Relaxed structures: GaAs0.5625P0.4375/AlAs0.4375P0.5625 on Al0.0625Ga0.9375As(110)

Each layer is strained to the substrate's lattice, and an alloy is one quasirandom cell.

Bulk GaAs0.5625P0.4375, strained in its (110) plane (9 As, 16 Ga and 7 P atoms), relaxed in r2SCAN+rVV10:
32
Lattice="7.9931 0 0 0 11.304 0 0 0 7.7903" pbc="T T T"
As 1.99 4.26 0.95
Ga 3.998 5.691 0.919
Ga 7.991 5.704 0.926
Ga 7.94 11.292 0.924
As 6.003 4.26 0.953
As 1.992 9.89 0.954
P 6.002 9.887 0.951
Ga 4.05 11.259 0.965
As 4.012 1.4 2.937
As 7.978 1.398 2.935
Ga 1.996 2.816 2.922
As 4.012 7.096 2.935
As 7.978 7.098 2.936
Ga 6.002 8.553 2.923
Ga 5.998 2.864 2.974
Ga 1.992 8.505 2.973
As 1.991 4.261 4.891
P 6.004 4.259 4.894
Ga 4.05 5.645 4.922
Ga 7.941 5.657 4.915
P 1.992 9.886 4.893
P 6.001 9.887 4.89
Ga 3.998 11.212 4.88
Ga 7.991 11.247 4.917
As 4.01 1.402 6.802
P 7.976 1.393 6.801
Ga 1.949 2.757 6.813
Ga 6.041 2.805 6.767
P 4.011 7.097 6.8
P 7.979 7.099 6.8
Ga 1.999 8.425 6.768
Ga 5.995 8.47 6.813

Bulk AlAs0.4375P0.5625, strained in its (110) plane (16 Al, 7 As and 9 P atoms), relaxed in r2SCAN+rVV10:
32
Lattice="7.9931 0 0 0 11.304 0 0 0 7.7704" pbc="T T T"
Al 7.991 0.036 0.923
P 5.988 4.236 0.95
Al 4.045 5.638 0.921
Al 7.943 5.629 0.928
As 2.007 9.914 0.946
As 5.987 9.913 0.949
Al 3.999 0.072 0.963
As 2.004 4.239 0.953
P 4.012 1.447 2.929
As 7.98 1.448 2.928
Al 5.954 2.87 2.916
As 4.012 7.051 2.928
As 7.978 7.051 2.928
Al 1.998 8.468 2.915
Al 2.041 2.826 2.962
Al 5.995 8.514 2.963
Al 4.044 0.028 4.866
P 2.005 4.237 4.879
P 5.988 4.237 4.877
Al 3.999 5.593 4.905
Al 7.991 5.585 4.898
As 2.006 9.915 4.88
P 5.986 9.913 4.882
Al 7.945 11.295 4.904
P 4.01 1.448 6.785
P 7.979 1.448 6.783
Al 2 2.775 6.754
Al 5.992 2.818 6.795
P 7.978 7.049 6.784
P 4.011 7.051 6.783
Al 2.004 8.386 6.796
Al 5.988 8.431 6.753

A superlattice of the two layers (32 Al, 32 As, 32 Ga and 32 P atoms), relaxed in r2SCAN:
128
Lattice="7.9931 0 0 0 11.304 0 0 0 31.1214" pbc="T T T"
As 1.998 4.244 0.923
Ga 4 5.683 0.936
Ga 7.989 5.683 0.924
P 5.995 9.896 0.933
Ga 4.047 11.291 0.896
Ga 7.943 11.295 0.918
As 5.994 4.243 0.95
As 1.998 9.896 0.955
As 4.012 1.394 2.906
As 7.977 1.396 2.932
Ga 1.997 2.813 2.906
As 4.011 7.101 2.937
As 7.977 7.103 2.92
Ga 5.997 8.562 2.913
Ga 5.996 2.86 2.974
Ga 1.995 8.514 2.977
As 1.99 4.26 4.875
P 6.004 4.259 4.892
Ga 4.049 5.645 4.917
Ga 7.941 5.66 4.902
P 1.99 9.886 4.899
P 6.001 9.887 4.884
Ga 3.997 11.211 4.863
Ga 7.99 11.247 4.912
As 4.009 1.403 6.79
P 7.976 1.394 6.796
Ga 1.948 2.759 6.803
Ga 6.04 2.808 6.769
P 4.011 7.093 6.798
P 7.979 7.095 6.795
Ga 1.999 8.424 6.771
Ga 5.994 8.467 6.804
As 1.99 4.256 8.737
Ga 3.998 5.69 8.708
Ga 7.991 5.702 8.715
As 1.993 9.892 8.744
P 6.001 9.889 8.729
Ga 7.94 11.293 8.709
As 6.002 4.257 8.752
Ga 4.051 11.261 8.751
As 4.012 1.393 10.737
As 7.978 1.394 10.724
Ga 1.996 2.811 10.713
As 4.012 7.101 10.719
As 7.978 7.106 10.721
Ga 6.001 8.56 10.702
Ga 5.997 2.859 10.777
Ga 1.993 8.512 10.766
As 1.99 4.266 12.672
P 6.005 4.264 12.695
Ga 4.047 5.646 12.699
Ga 7.944 5.662 12.697
P 1.99 9.887 12.693
P 6.001 9.89 12.669
Ga 3.999 11.218 12.696
Ga 7.988 11.255 12.715
As 4.01 1.426 14.623
P 7.978 1.424 14.593
Ga 1.952 2.78 14.604
Ga 6.038 2.844 14.598
P 4.012 7.074 14.589
P 7.978 7.074 14.604
Ga 2.001 8.417 14.562
Ga 5.992 8.443 14.562
Al 7.99 0.033 16.513
P 5.996 4.251 16.532
Al 4.046 5.645 16.486
Al 7.944 5.646 16.513
As 1.998 9.904 16.527
As 5.996 9.904 16.549
Al 4 0.034 16.622
As 1.998 4.257 16.557
P 4.014 1.453 18.544
As 7.98 1.453 18.511
Al 5.956 2.876 18.496
As 4.011 7.046 18.506
As 7.978 7.047 18.524
Al 1.995 8.458 18.494
Al 2.041 2.83 18.556
Al 5.998 8.502 18.555
Al 4.045 0.029 20.467
P 2.006 4.237 20.473
P 5.988 4.238 20.46
Al 3.999 5.593 20.489
Al 7.991 5.582 20.489
As 2.007 9.916 20.456
P 5.986 9.913 20.469
Al 7.945 11.296 20.485
Al 2 2.773 22.343
Al 5.989 8.432 22.342
P 4.011 1.448 22.378
P 7.979 1.446 22.367
Al 5.993 2.817 22.376
P 4.011 7.054 22.366
P 7.979 7.051 22.369
Al 2.004 8.388 22.375
Al 7.991 0.035 24.278
Al 4 0.07 24.318
As 2.004 4.242 24.307
P 5.988 4.239 24.294
Al 4.045 5.639 24.274
Al 7.944 5.631 24.281
As 2.007 9.912 24.299
As 5.987 9.911 24.313
P 4.013 1.452 26.271
As 7.98 1.452 26.279
Al 2.042 2.829 26.313
Al 5.954 2.872 26.256
As 4.012 7.048 26.285
As 7.978 7.048 26.283
Al 1.998 8.463 26.267
Al 5.995 8.508 26.327
Al 4.044 0.023 28.195
P 2.006 4.233 28.236
P 5.988 4.235 28.215
As 2.008 9.916 28.226
P 5.986 9.912 28.247
Al 7.947 11.288 28.248
Al 4.001 5.594 28.267
Al 7.989 5.582 28.254
P 4.011 1.421 30.108
P 7.979 1.42 30.134
Al 2.001 2.752 30.099
Al 5.992 2.775 30.1
P 4.012 7.073 30.135
P 7.979 7.072 30.119
Al 2.002 8.389 30.142
Al 5.992 8.458 30.145
